Relaxed structures from a DFT study of N on O's site in amorphous In-Ga-Zn oxide (In:Ga:Zn = 3:2:1)

They can include metastable forms and reference structures, such as a clean host or a free molecule. Learned potentials proposed many of the starting structures, and made any amorphous part.

A periodic cell (Ga24In36NO101Zn12, charge -1), relaxed in HSE06:
174
Lattice="13.0278 0 0 0 13.0278 0 0 0 13.0278" pbc="T T T"
Ga 2.761 5.587 0.133
O 7.619 5.823 0.111
In 6.164 11.083 0.214
In 3.643 0.874 0.312
O 8.803 0.945 0.303
O 8.61 10.181 0.251
O 7 2.887 0.368
O 9.751 7.904 0.673
O 3.913 3.062 0.821
O 4.439 6.074 0.769
Ga 10.429 9.734 0.818
In 12.764 5.144 0.861
O 11.077 11.449 0.966
Ga 2.829 10.669 1.128
O 5.771 12.933 1.155
In 10.531 2.338 1.329
In 7.679 8.381 1.299
O 1.155 9.946 1.291
O 1.754 4.837 1.412
Zn 7.568 4.453 1.557
O 0.607 12.672 1.689
In 7.434 1.224 1.824
O 3.538 8.657 1.885
O 11.641 3.929 1.978
O 6.45 10.093 2.012
Ga 2.655 3.321 2.138
O 3.212 0.829 2.348
O 9.201 5.583 2.255
O 1.064 2.455 2.361
O 12.347 6.602 2.387
In 12.681 10.957 2.38
O 8.728 2.839 2.476
Ga 4.939 6.079 2.562
In 10.39 7.295 2.639
O 11.19 9.421 2.621
O 3.854 11.129 2.599
Ga 1.445 0.746 2.843
Ga 4.953 9.42 2.837
O 6.15 4.755 2.917
O 5.931 7.628 2.942
O 11.306 1.438 3.085
O 8.602 8.376 3.205
In 4.888 12.922 3.174
O 8.524 12.921 3.222
O 6.197 1.568 3.53
Zn 2.724 7.841 3.488
In 12.536 3.047 3.643
O 3.561 6.121 3.746
O 3.482 3.272 3.778
Ga 10.224 0.248 3.902
In 9.185 4.316 3.886
O 11.379 11.818 4.122
O 1.034 10.875 4.224
Zn 7.722 11.448 4.187
In 5.542 3.377 4.38
In 12.766 6.383 4.408
Zn 2.94 11.04 4.418
O 0.698 4.533 4.515
In 7.278 7.484 4.521
O 4.066 9.257 4.476
O 0.774 0.865 4.573
O 1.182 7.841 4.564
O 11.051 4.211 4.709
In 10.706 9.761 4.73
O 5.929 11.783 4.674
O 10.994 7.638 4.796
Zn 7.822 1.458 4.97
O 3.609 12.858 5.001
In 2.662 4.696 5.069
O 7.603 3.6 5.187
O 8.672 6.096 5.245
O 9.659 1.064 5.444
O 8.973 10.658 5.377
In 12.922 12.116 5.509
O 6.827 8.879 6.048
In 1.103 9.251 5.995
In 2.199 1.093 6.068
O 4.481 3.959 6.164
O 12.27 10.211 6.198
Ga 5.208 12.864 6.154
O 6.445 1.158 6.291
O 6.272 6.241 6.371
In 4.809 9.583 6.351
Ga 11.44 4.341 6.484
Ga 7.721 5.001 6.493
O 12.334 5.99 6.6
O 2.783 10.307 6.627
O 2.479 6.009 6.662
In 10.143 6.951 6.656
O 12.089 2.74 7.013
Zn 10.581 1.408 7.082
O 1.89 2.888 7.092
Zn 4.416 5.907 7.076
O 1.015 12.718 7.154
O 9.878 4.882 7.293
O 10.146 8.92 7.335
In 8.425 10.145 7.308
O 3.845 0.753 7.377
O 5.166 11.388 7.368
Ga 6.698 7.72 7.607
Ga 0.971 6.322 7.667
O 0.571 8.185 7.746
Zn 7.172 1.999 7.835
O 4.778 7.899 7.772
In 3.861 2.952 7.936
O 7.42 4.091 8.039
O 8.366 6.973 7.987
Zn 11.845 9.451 8.037
In 3.115 11.843 8.073
O 9.036 1.821 8.265
Ga 0.388 3.068 8.266
O 11.221 13.005 8.27
O 7.963 11.819 8.499
O 7.037 9.27 8.668
O 0.631 4.866 8.842
O 4.355 4.943 8.88
O 5.641 2.305 9.039
In 9.298 3.819 9.151
In 0.027 12.716 9.198
O 2.435 7.117 9.338
Ga 3.975 8.223 9.417
O 12.442 10.556 9.429
In 6.097 11.06 9.369
In 9.445 12.981 9.373
O 4.033 10.003 9.601
O 0.279 1.89 9.714
O 11.265 3.69 9.655
O 1.945 12.114 9.674
O 3.114 2.304 9.807
In 6.252 4.33 9.758
Ga 8.576 7.095 9.831
Zn 0.913 8.351 9.784
O 12.271 7.418 10.039
O 4.639 12.464 10.046
Ga 4.592 1.245 10.159
Ga 3.401 5.763 10.246
O 6.917 6.399 10.206
In 12.141 5.415 10.443
O 9.729 5.813 10.493
O 7.866 3.326 10.626
O 9.219 8.566 10.754
O 9.718 1.291 10.939
O 4.445 7.212 10.942
O 9.783 11.515 10.958
In 1.655 2.908 11.137
In 3.015 11.116 11.125
O 1.366 9.617 11.248
Ga 12.712 10.516 11.235
In 11.546 2.461 11.282
O 6.88 10.881 11.316
Zn 10.997 7.925 11.437
Ga 8.596 10.18 11.408
O 2.643 4.753 11.518
O 12.823 12.306 11.515
O 5.39 4.721 11.632
O 13.017 4.024 11.849
O 4.982 1.615 11.905
Ga 6.3 6.395 11.964
Ga 8.486 2.385 12.07
O 11.592 6.198 12.482
O 11.897 9.337 12.456
In 10.391 12.759 12.528
O 1.762 1.509 12.597
O 9.878 3.544 12.628
Ga 5.337 3.262 12.72
In 9.605 5.634 12.747
O 2.118 7.27 12.76
O 6.242 8.064 12.831
O 4.203 10.178 12.765
O 2.644 12.104 12.931
Ga 0.365 0.363 12.994
N 11.76 1.287 12.97
In 4.115 8.096 12.95
Zn 0.791 8.613 13.001
